Relaxed structures: GaN/In0.125Al0.875N on GaN(0001)

Each layer is strained to the substrate's lattice, and an alloy is one quasirandom cell.

A superlattice of the two layers (Al21Ga24In3N48), relaxed in r2SCAN:
96
Lattice="6.364 0 0 -3.182 5.5114 0 0 0 30.6792" pbc="T T T"
N 0 1.81 0.643
N 3.182 1.831 0.626
N -1.607 4.586 0.663
N 1.607 4.586 0.663
Ga 1.593 0.911 1.292
Ga 4.771 0.911 1.292
Ga 0 3.659 1.266
Ga 3.182 3.658 1.309
N 1.594 0.911 3.25
N 4.771 0.911 3.25
N 0 3.663 3.235
N 3.182 3.662 3.26
Ga 0 1.83 3.877
Ga 3.182 1.826 3.888
Ga -1.587 4.583 3.877
Ga 1.587 4.583 3.876
N 0 1.831 5.837
N 3.182 1.83 5.845
N -1.59 4.586 5.837
N 1.59 4.586 5.837
Ga 1.59 0.911 6.47
Ga 4.775 0.911 6.47
Ga 0 3.668 6.47
Ga 3.182 3.67 6.468
N 1.589 0.914 8.429
N 4.775 0.914 8.429
N 0 3.671 8.428
N 3.182 3.673 8.428
Ga 0 1.836 9.061
Ga 3.182 1.835 9.052
Ga -1.59 4.589 9.061
Ga 1.59 4.589 9.061
N 0 1.84 11.022
N 3.182 1.838 11.005
N -1.589 4.591 11.023
N 1.589 4.591 11.023
Ga 1.596 0.922 11.642
Ga 4.768 0.922 11.642
Ga 3.182 3.669 11.644
Ga 0 3.674 11.665
N 1.602 0.927 13.595
N 4.762 0.927 13.595
N 0 3.676 13.641
N 3.182 3.665 13.597
Ga 0 1.815 14.23
Ga -1.611 4.608 14.23
Ga 1.611 4.609 14.23
Ga 3.182 1.839 14.266
N 0 1.69 16.175
N -1.719 4.673 16.175
N 1.719 4.673 16.175
N 3.182 1.84 16.257
Al 1.578 0.916 16.817
Al 4.786 0.916 16.817
In 0 3.677 16.822
Al 3.182 3.692 16.809
N 1.584 0.923 18.733
N 4.78 0.923 18.733
N 3.182 3.686 18.717
N 0 3.678 18.948
Al 3.182 1.848 19.298
Al 0 1.825 19.381
Al -1.612 4.605 19.359
Al 1.612 4.605 19.359
N 3.182 1.855 21.19
N -1.613 4.604 21.239
N 1.613 4.604 21.239
N 0 1.832 21.28
Al 1.619 0.92 21.8
Al 4.745 0.92 21.8
Al 0 3.708 21.788
Al 3.182 3.673 21.825
N 1.73 0.864 23.665
N 4.634 0.864 23.665
N 3.182 3.668 23.73
N 0 3.83 23.686
In 0 1.83 24.326
Al 3.182 1.833 24.343
Al -1.599 4.619 24.297
Al 1.599 4.619 24.297
N -1.72 4.681 26.191
N 1.72 4.681 26.191
N 3.182 1.839 26.285
N 0 1.702 26.437
Al 1.599 0.906 26.92
Al 4.765 0.906 26.92
In 0 3.726 26.922
Al 3.182 3.696 26.858
N 1.605 0.895 28.83
N 4.759 0.895 28.83
N 3.182 3.672 28.794
N 0 3.67 29.036
Al 0 1.803 29.427
Al 3.182 1.83 29.403
Al -1.608 4.589 29.46
Al 1.608 4.589 29.46
